Relaxed crystal structures

Co3Ge2Si (P1), relaxed in r2SCAN:
{"group": "P1", "cell": {"a": 4.512, "b": 4.517, "c": 13.544, "alpha": 90.41, "beta": 90.2, "gamma": 90.21}, "sites": [["Co", "1a", 0, 0, 0], ["Co", "1a", 0.0009, 0.0015, 0.6627], ["Co", "1a", 0.2785, 0.5075, 0.0699], ["Co", "1a", 0.2855, 0.5025, 0.3997], ["Co", "1a", 0.283, 0.504, 0.7352], ["Co", "1a", 0.4968, 0.7867, 0.9035], ["Co", "1a", 0.499, 0.7852, 0.5683], ["Co", "1a", 0.5016, 0.7868, 0.2318], ["Co", "1a", 0.7739, 0.2745, 0.4909], ["Co", "1a", 0.7726, 0.2762, 0.8271], ["Co", "1a", 0.7797, 0.2755, 0.1604], ["Co", "1a", 1.0015, 0.9949, 0.3258], ["Ge", "1a", 0.2975, 0.2973, 0.2268], ["Ge", "1a", 0.2973, 0.2974, 0.8962], ["Ge", "1a", 0.2996, 0.2967, 0.5605], ["Ge", "1a", 0.7935, 0.4849, 0.0036], ["Ge", "1a", 0.7949, 0.4821, 0.6683], ["Ge", "1a", 0.7978, 0.4816, 0.3322], ["Ge", "1a", 0.9796, 0.8005, 0.4989], ["Ge", "1a", 0.9782, 0.8025, 0.8347], ["Si", "1a", 0.4794, 0.9794, 0.3924], ["Si", "1a", 0.4776, 0.9814, 0.728], ["Si", "1a", 0.4793, 0.978, 0.0639], ["Si", "1a", 0.9801, 0.8046, 0.166]]}

Sc2Co3Ru (P63/mmc), relaxed in r2SCAN:
{"group": "P6_3/mmc", "cell": {"a": 4.848, "c": 8.453}, "sites": [["Sc", "4f", "1/3", "2/3", 0.0654], ["Co", "6h", 0.8298, 0.6596, 0.25], ["Ru", "2a", 0, 0, 0]]}

Co3Al2Si (P4/mmm), relaxed in r2SCAN:
{"group": "P4/mmm", "cell": {"a": 2.793, "c": 8.479}, "sites": [["Co", "1a", 0, 0, 0], ["Co", "2g", 0, 0, 0.3467], ["Al", "2h", 0.5, 0.5, 0.1679], ["Si", "1d", 0.5, 0.5, 0.5]]}

HfCo3Si2 (C2/m), relaxed in r2SCAN:
{"group": "C2/m", "cell": {"a": 14.757, "b": 3.639, "c": 8.904, "beta": 108.18}, "sites": [["Hf", "2a", 0, 0, 0], ["Hf", "4i", 0.1557, 0, 0.6921], ["Co", "2d", 0, 0.5, 0.5], ["Co", "4i", 0.0449, 0, 0.3329], ["Co", "4i", 0.2151, 0, 0.3938], ["Co", "4i", 0.3211, 0, 0.0303], ["Co", "4i", 0.3796, 0, 0.8046], ["Si", "4i", 0.2007, 0, 0.1358], ["Si", "4i", 0.3619, 0, 0.5483], ["Si", "4i", 0.4632, 0, 0.2228]]}

HfCo3Si2 (Pmmn), relaxed in r2SCAN:
{"group": "Pmmn", "origin": 2, "cell": {"a": 10.478, "b": 3.609, "c": 11.965}, "sites": [["Hf", "4f", 0.5666, 0.25, 0.7957], ["Hf", "2b", 0.25, 0.75, 0.4721], ["Co", "2a", 0.25, 0.25, 0.3026], ["Co", "2a", 0.25, 0.25, 0.846], ["Co", "4f", 0.6309, 0.25, 0.2926], ["Co", "4f", 0.4497, 0.25, 0.5694], ["Co", "4f", 0.4175, 0.25, 1.0081], ["Co", "2b", 0.25, 0.75, 0.0192], ["Si", "2a", 0.25, 0.25, 0.1221], ["Si", "4f", 0.5995, 0.25, 0.1079], ["Si", "4f", 0.4394, 0.25, 0.3829], ["Si", "2a", 0.25, 0.25, 0.6511]]}

ZrCo3Ga2 (P-3m1), relaxed in r2SCAN:
{"group": "P-3m1", "cell": {"a": 4.212, "c": 10.331}, "sites": [["Zr", "2d", "1/3", "2/3", 0.1713], ["Co", "2c", 0, 0, 0.2639], ["Co", "2d", "1/3", "2/3", 0.4243], ["Co", "2d", "1/3", "2/3", 0.9161], ["Ga", "1a", 0, 0, 0], ["Ga", "1b", 0, 0, 0.5], ["Ga", "2d", "1/3", "2/3", 0.6643]]}
